Relaxed structures: I41/amd Sn(100) on P63/mmc Ti3Al(10-10)

3 cells of Sn(100) on 2 of Ti3Al(10-10), with [010] along [1-210]; the film is strained by −1.6% and −3.2% in the plane and +1.5% along its normal. The learned potential PET-MAD placed the film on the substrate, for up to three pairs of terminations. DFT then relaxed up to 6 Å on each side of the interface, with the rest of the substrate held and the rest of the film rigid, and the same atoms of each slab alone.

The interface (Al12Sn24Ti36), relaxed in r2SCAN+rVV10:
72
Lattice="0 5.7405 0 -9.2475 0 0 0 0 38.4" pbc="T T F"
Ti -5.784 1.369 7.095
Ti -1.16 1.369 7.095
Ti -5.783 4.375 7.092
Ti -1.16 4.375 7.092
Al -8.095 2.872 7.753
Al -3.471 2.872 7.753
Ti -8.093 0.001 7.877
Ti -3.469 0.001 7.877
Ti -5.781 2.871 9.394
Ti -1.157 2.871 9.394
Al -5.783 0.002 9.486
Al -1.159 0.002 9.486
Ti -8.093 1.414 10.251
Ti -3.469 1.414 10.251
Ti -8.094 4.33 10.251
Ti -3.47 4.33 10.251
Ti -5.78 1.405 11.949
Ti -1.156 1.405 11.949
Ti -5.78 4.335 11.949
Ti -1.156 4.335 11.949
Al -8.092 0 12.76
Al -3.468 0 12.76
Ti -8.092 2.87 12.794
Ti -3.468 2.87 12.794
Ti -5.78 0 14.383
Ti -1.156 0 14.383
Al -5.78 2.87 14.417
Al -1.156 2.87 14.417
Ti -8.092 1.465 15.228
Ti -3.468 1.465 15.228
Ti -8.092 4.276 15.228
Ti -3.468 4.276 15.228
Ti -1.154 1.473 16.877
Ti -1.155 4.272 16.877
Ti -5.777 1.472 16.954
Ti -5.777 4.274 16.954
Al -8.05 2.872 17.748
Al -3.507 2.872 17.749
Ti -8.124 0.002 17.768
Ti -3.43 0.002 17.769
Ti -1.154 2.874 19.165
Al -5.777 0.003 19.253
Al -1.153 0.003 19.374
Ti -5.78 2.874 19.655
Ti -8.149 1.424 20.177
Ti -3.403 1.425 20.178
Ti -8.149 4.323 20.177
Ti -3.402 4.322 20.178
Sn -5.781 0.004 21.913
Sn -1.15 2.874 21.91
Sn -2.631 0.005 22.541
Sn -7.25 2.874 22.471
Sn -4.297 2.874 22.466
Sn -8.92 0.004 22.551
Sn -1.312 2.877 25.04
Sn -5.551 0.008 25.198
Sn -8.573 0.009 25.377
Sn -2.47 0.007 25.385
Sn -7.528 2.88 25.357
Sn -4.421 2.879 25.354
Sn -9.135 0.009 28.322
Sn -6.053 0.009 28.322
Sn -2.97 0.009 28.322
Sn -6.985 2.874 28.324
Sn -3.902 2.874 28.324
Sn -0.82 2.874 28.324
Sn -8.616 0.01 31.284
Sn -5.534 0.01 31.284
Sn -2.451 0.01 31.284
Sn -7.511 2.881 31.292
Sn -4.428 2.881 31.292
Sn -1.346 2.881 31.292

The strained slab of I41/amd Sn(100) alone (Sn24), relaxed in r2SCAN+rVV10:
24
Lattice="0 5.7405 0 -9.2475 0 0 0 0 22.4" pbc="T T F"
Sn -9.149 0.014 6.755
Sn -6.067 0.014 6.755
Sn -2.984 0.014 6.756
Sn -6.962 2.884 6.759
Sn -3.879 2.884 6.759
Sn -0.797 2.884 6.759
Sn -9.018 0.015 9.669
Sn -5.935 0.015 9.669
Sn -2.853 0.015 9.669
Sn -7.095 2.885 9.671
Sn -4.013 2.885 9.671
Sn -0.93 2.885 9.671
Sn -9.13 0.015 12.69
Sn -6.048 0.015 12.69
Sn -2.965 0.015 12.69
Sn -6.98 2.88 12.692
Sn -3.897 2.88 12.692
Sn -0.815 2.88 12.692
Sn -8.611 0.016 15.651
Sn -5.529 0.016 15.651
Sn -2.446 0.016 15.651
Sn -7.506 2.886 15.659
Sn -4.423 2.886 15.659
Sn -1.341 2.886 15.659

The interface (Al12Sn24Ti36), relaxed in r2SCAN+rVV10:
72
Lattice="0 5.7405 0 -9.2475 0 0 0 0 38.4" pbc="T T F"
Ti -5.781 0.005 7.01
Ti -1.157 0.005 7.01
Al -5.782 2.874 7.048
Al -1.158 2.874 7.048
Ti -8.093 1.465 7.863
Ti -3.47 1.465 7.863
Ti -8.086 4.28 7.863
Ti -3.463 4.28 7.863
Ti -5.782 1.438 9.499
Ti -1.159 1.438 9.499
Ti -5.779 4.302 9.501
Ti -1.155 4.302 9.501
Al -8.096 2.872 10.332
Al -3.472 2.872 10.332
Ti -8.091 0.003 10.358
Ti -3.468 0.003 10.358
Ti -5.78 2.87 11.943
Ti -1.156 2.87 11.943
Al -5.78 0 11.977
Al -1.156 0 11.977
Ti -8.092 1.405 12.788
Ti -3.468 1.405 12.788
Ti -8.092 4.335 12.788
Ti -3.468 4.335 12.788
Ti -5.78 1.405 14.48
Ti -1.156 1.405 14.48
Ti -5.78 4.335 14.48
Ti -1.156 4.335 14.48
Al -8.092 0 15.291
Al -3.468 0 15.291
Ti -8.092 2.87 15.326
Ti -3.468 2.87 15.326
Ti -5.78 0.051 16.891
Al -5.78 2.87 16.943
Al -1.156 2.87 16.943
Ti -1.156 5.689 16.891
Ti -8.164 1.445 17.784
Ti -3.397 1.447 17.784
Ti -8.02 4.295 17.784
Ti -3.539 4.294 17.783
Ti -5.782 1.401 19.228
Ti -1.155 4.338 19.228
Ti -1.158 1.424 19.858
Ti -5.779 4.315 19.858
Al -8.092 2.87 20.132
Al -3.469 2.87 20.135
Ti -8.093 0 20.325
Ti -3.469 0 20.325
Sn -5.778 1.319 21.976
Sn -1.161 4.419 21.976
Sn -8.893 1.542 22.575
Sn -2.66 1.545 22.576
Sn -7.293 4.196 22.574
Sn -4.279 4.193 22.575
Sn -5.936 1.43 25.235
Sn -0.996 4.306 25.235
Sn -9.043 1.409 25.467
Sn -2.889 1.432 25.47
Sn -7.138 4.327 25.466
Sn -4.045 4.307 25.468
Sn -8.557 1.431 28.413
Sn -5.475 1.431 28.413
Sn -2.392 1.431 28.413
Sn -7.625 4.306 28.411
Sn -4.543 4.306 28.411
Sn -1.46 4.306 28.411
Sn -9.083 1.438 31.381
Sn -6 1.438 31.381
Sn -2.918 1.438 31.381
Sn -7.106 4.307 31.373
Sn -4.024 4.307 31.373
Sn -0.941 4.307 31.373
